Relaxed point defects in TaNb2W2 (Cmcm)

Each is one defect in a periodic cell, named by the atoms that it adds and removes. Nearby atoms may have rearranged, and its site needn't be the most stable one. Unless it was free, the lattice is the bulk crystal's, which may come from another functional.

Cr in place of one Ta atom (CrNb24Ta11W24), relaxed in r2SCAN:
60
Lattice="-9.7071 0 0 3.2357 0 9.198 8.0893 11.445 0" pbc="T T T"
W -1.578 1.191 1.148
Ta -3.227 3.385 1.148
Nb -1.584 5.727 1.147
W -3.234 8.031 1.148
W 0.001 8.022 1.149
Nb -1.619 10.317 1.149
Nb 1.616 10.308 1.15
Nb 4.855 10.311 1.149
W -4.854 1.137 1.15
W -8.131 1.187 1.152
Cr 0 3.339 1.15
Ta -6.477 3.383 1.153
Nb 1.585 5.72 1.152
Nb -4.853 5.778 1.15
W 3.234 8.031 1.15
Nb -6.475 1.148 3.448
Nb 0 1.148 3.446
Nb -3.232 1.152 3.445
W -1.584 3.41 3.402
W 1.585 3.406 3.407
Nb -3.232 5.661 3.442
Nb 0.001 5.659 3.434
Nb 3.232 5.655 3.449
Ta -1.62 8.062 3.438
Ta 1.616 8.056 3.443
Ta 4.853 8.066 3.447
W 0 10.32 3.44
W 3.236 10.318 3.446
W 6.472 10.325 3.439
W -4.853 3.413 3.45
W -1.619 1.14 5.742
W 1.617 1.142 5.749
Ta -3.235 3.384 5.749
Ta 0.002 3.382 5.741
Nb -1.618 5.772 5.736
Nb 1.617 5.764 5.75
W 0.001 8.031 5.749
W 3.235 8.03 5.749
W 6.472 8.031 5.748
Nb 1.617 10.304 5.747
Nb 4.854 10.309 5.749
Nb 8.09 10.306 5.749
W -4.854 1.139 5.756
Ta 3.235 3.38 5.757
Nb 4.852 5.771 5.761
W -1.619 3.413 8.047
Nb 0.004 5.659 8.049
Ta 8.089 8.065 8.05
Nb -3.239 1.149 8.053
Nb 3.235 1.147 8.053
Nb 0.003 1.151 8.05
W 1.65 3.409 8.091
W 4.82 3.407 8.096
Nb 3.236 5.658 8.063
Nb 6.468 5.658 8.057
Ta 1.618 8.061 8.055
Ta 4.853 8.058 8.056
W 3.237 10.319 8.059
W 6.472 10.319 8.05
W 9.709 10.324 8.055

Cr in place of one Nb atom (CrNb23Ta12W24, net moment 1.6 μB), relaxed in r2SCAN:
60
Lattice="-9.7071 0 0 3.2357 0 9.198 8.0893 11.445 0" pbc="T T T"
Ta 0.018 3.404 1.149
Nb -1.586 5.781 1.148
W 0.018 8.007 1.149
Nb -1.614 10.31 1.148
W -8.086 1.138 1.151
W -4.85 1.134 1.154
W -1.614 1.136 1.15
Ta -6.482 3.401 1.154
Ta -3.232 3.389 1.152
Nb -4.88 5.782 1.155
Cr 1.621 5.779 1.151
W -3.231 8.034 1.151
W 3.227 8.009 1.152
Nb 1.623 10.297 1.152
Nb 4.859 10.31 1.153
Nb -6.468 1.146 3.448
Nb 0.005 1.151 3.447
W -1.612 3.422 3.447
W 1.621 3.429 3.437
Nb -3.231 5.673 3.446
Nb 0.018 5.668 3.421
Nb 3.226 5.665 3.426
Ta 1.622 8.044 3.428
Ta -1.612 8.064 3.443
Ta 4.854 8.061 3.45
W 0.008 10.311 3.442
W 3.239 10.308 3.448
Nb -3.231 1.147 3.455
W -4.853 3.422 3.453
W 6.476 10.318 3.451
W 1.622 1.136 5.747
Ta 0.007 3.393 5.74
Ta 3.24 3.394 5.749
Nb 1.621 5.783 5.738
W 0.006 8.029 5.74
Nb 1.624 10.301 5.746
Nb 8.094 10.304 5.749
W -4.85 1.133 5.752
W -1.615 1.136 5.753
Ta -3.233 3.391 5.763
Nb -1.614 5.787 5.75
Nb 4.859 5.782 5.763
W 3.241 8.021 5.75
W 6.475 8.028 5.76
Nb 4.857 10.3 5.755
Nb 0.004 1.147 8.048
Nb 3.24 1.151 8.049
W 1.624 3.423 8.049
W 9.712 10.317 8.048
Nb -3.232 1.145 8.056
W -1.617 3.422 8.054
W 4.857 3.428 8.064
Nb 0.004 5.673 8.056
Nb 3.255 5.667 8.072
Nb 6.461 5.666 8.082
Ta 4.858 8.044 8.072
Ta 1.624 8.062 8.05
Ta 8.09 8.064 8.056
W 3.243 10.31 8.054
W 6.475 10.309 8.057

Cr in place of one W atom (CrNb24Ta12W23, net moment 2.4 μB), relaxed in r2SCAN:
60
Lattice="-9.7071 0 0 3.2357 0 9.198 8.0893 11.445 0" pbc="T T T"
W -1.596 1.129 1.149
Ta -0.007 3.384 1.149
Nb -1.623 5.785 1.147
W -3.237 8.033 1.147
W 0 8.034 1.149
Nb -1.624 10.295 1.149
Nb 4.853 10.308 1.149
Cr -8.09 1.125 1.151
W -4.876 1.127 1.151
Ta -6.462 3.386 1.151
Ta -3.235 3.378 1.151
Nb -4.849 5.786 1.151
Nb 1.618 5.77 1.151
W 3.237 8.031 1.152
Nb 1.623 10.295 1.15
Nb -6.466 1.14 3.449
Nb -3.236 1.141 3.445
Nb -0.006 1.142 3.447
W -4.856 3.409 3.45
W -1.616 3.411 3.446
W 1.618 3.388 3.429
Nb 0.002 5.663 3.444
Ta -1.617 8.071 3.446
Ta 1.616 8.068 3.449
W 0 10.334 3.422
W 3.234 10.319 3.449
W 6.474 10.318 3.444
Nb -3.236 5.667 3.455
Nb 3.236 5.66 3.45
Ta 4.853 8.069 3.454
W -1.619 1.131 5.75
W 1.616 1.129 5.737
Ta 0.002 3.377 5.743
Ta 3.236 3.371 5.749
Nb -1.618 5.779 5.746
Nb 1.619 5.778 5.746
W 0.001 8.04 5.741
Nb 1.619 10.311 5.747
Nb 8.091 10.308 5.742
W -4.854 1.129 5.761
Ta -3.237 3.376 5.756
Nb 4.852 5.775 5.753
W 3.236 8.038 5.753
W 6.472 8.035 5.75
Nb 4.852 10.307 5.755
Nb 3.23 1.141 8.049
W 1.619 3.408 8.048
Nb -0.001 5.668 8.041
Ta 1.618 8.072 8.045
Ta 8.089 8.069 8.043
W 9.71 10.32 8.047
Nb -3.23 1.14 8.052
Nb 0.001 1.141 8.053
W -1.62 3.413 8.053
W 4.854 3.387 8.07
Nb 3.236 5.661 8.05
Nb 6.471 5.66 8.052
Ta 4.851 8.066 8.052
W 3.237 10.334 8.075
W 6.469 10.318 8.054
